Relaxed structures: Cmc21 BaZnF4(010) on Pn-3m Cu2O(110)

1 cell of BaZnF4(010) on 1 of Cu2O(110), with [100] along [001]; the film is strained by +4.0% and +0.6% in the plane and −1.8% along its normal. The learned potential PET-MAD placed the film on the substrate, for up to three pairs of terminations. DFT then relaxed up to 6 Å on each side of the interface, with the rest of the substrate held and the rest of the film rigid, and the same atoms of each slab alone.

The interface (6 Ba, 32 Cu, 24 F, 16 O and 6 Zn atoms), relaxed in r2SCAN+rVV10:
84
Lattice="4.2398 0 0 0 5.996 0 0 0 57.6" pbc="T T F"
Cu 1.817 3.002 7.082
O 0.049 3.002 7.734
O 2.245 0.005 7.764
Cu 3.363 1.411 7.893
Cu 3.365 4.595 7.897
Cu 1.143 0.005 9.211
Cu 0.923 2.997 9.397
O 0.05 0.005 10.711
Cu 3.244 4.486 10.748
Cu 3.24 1.518 10.754
O 2.153 3.004 10.777
Cu 1.06 0 12.233
Cu 1.06 2.998 12.233
O 2.12 0 13.732
Cu 3.18 1.499 13.732
O 0 2.998 13.732
Cu 3.18 4.497 13.732
Cu 1.06 0 15.231
Cu 1.06 2.998 15.231
O 0 0 16.73
Cu 3.18 1.499 16.73
O 2.12 2.998 16.73
Cu 3.18 4.497 16.73
Cu 1.06 0 18.229
Cu 1.06 2.998 18.229
O 2.12 0 19.728
Cu 3.18 1.499 19.728
O 0 2.998 19.728
Cu 3.18 4.497 19.728
Cu 1.06 0 21.227
Cu 1.06 2.998 21.227
O 0 0 22.726
Cu 3.18 1.499 22.726
O 2.12 2.998 22.726
Cu 3.18 4.497 22.726
Cu 1.06 0 24.224
Cu 1.06 2.998 24.224
O 2.173 0.002 25.671
Cu 3.23 1.509 25.696
Cu 3.236 4.499 25.685
O 0.06 3.003 25.759
Cu 0.96 5.96 27.054
Cu 0.978 3.01 27.372
Cu 3.081 1.612 28.402
O 4.066 5.99 28.517
Cu 2.994 4.474 28.57
O 1.95 3.006 28.931
Cu 1.332 0.189 29.567
F 2.584 0.914 30.849
Ba 0.759 2.78 31.538
F 2.875 4.226 31.51
Zn 2.859 5.912 32.527
F 0.694 0.039 32.672
F 2.855 1.864 33.227
F 2.827 4.848 34.155
F 0.728 2.993 34.726
Zn 2.849 2.872 34.927
Ba 0.725 5.617 35.751
F 2.849 1.263 36.081
F 2.851 4.072 36.51
F 0.73 1.071 37.905
F 0.73 4.264 38.334
Ba 2.852 2.632 38.688
Zn 0.731 5.865 39.478
F 2.851 5.96 39.681
F 0.731 1.797 40.325
F 0.731 4.793 41.125
F 2.851 2.958 41.773
Zn 0.73 2.867 41.975
Ba 2.851 5.632 42.761
F 0.729 1.263 43.119
F 0.731 4.072 43.548
F 2.85 1.071 44.943
F 2.85 4.264 45.372
Ba 0.732 2.632 45.726
Zn 2.851 5.873 46.51
F 0.732 5.971 46.744
F 2.851 1.778 47.397
F 2.852 4.676 48.062
F 0.73 2.87 48.862
Zn 2.848 2.748 49.148
Ba 0.727 5.515 49.607
F 2.848 1.022 50.059
F 2.848 4.094 50.544

The strained slab of Cmc21 BaZnF4(010) alone (6 Ba, 24 F and 6 Zn atoms), relaxed in r2SCAN+rVV10:
36
Lattice="4.2398 0 0 0 5.996 0 0 0 33.6" pbc="T T F"
F 2.874 1.075 6.99
F 2.873 4.013 7.474
Ba 0.753 2.505 7.929
Zn 2.874 5.736 8.39
F 0.754 5.861 8.673
F 2.874 1.655 9.47
F 2.874 4.746 10.13
F 0.755 2.947 10.769
Zn 2.875 2.854 11.023
Ba 0.755 5.623 11.77
F 2.875 1.244 12.156
F 2.877 4.053 12.585
F 0.756 1.052 13.981
F 0.756 4.245 14.41
Ba 2.878 2.613 14.764
Zn 0.757 5.847 15.554
F 2.877 5.941 15.757
F 0.757 1.778 16.401
F 0.757 4.774 17.201
F 2.877 2.939 17.849
Zn 0.756 2.848 18.051
Ba 2.877 5.613 18.837
F 0.755 1.244 19.194
F 0.757 4.053 19.624
F 2.876 1.052 21.019
F 2.876 4.245 21.448
Ba 0.758 2.613 21.802
Zn 2.877 5.854 22.586
F 0.758 5.953 22.82
F 2.877 1.759 23.472
F 2.878 4.658 24.138
F 0.756 2.851 24.938
Zn 2.873 2.729 25.224
Ba 0.753 5.496 25.682
F 2.874 1.003 26.135
F 2.874 4.075 26.62
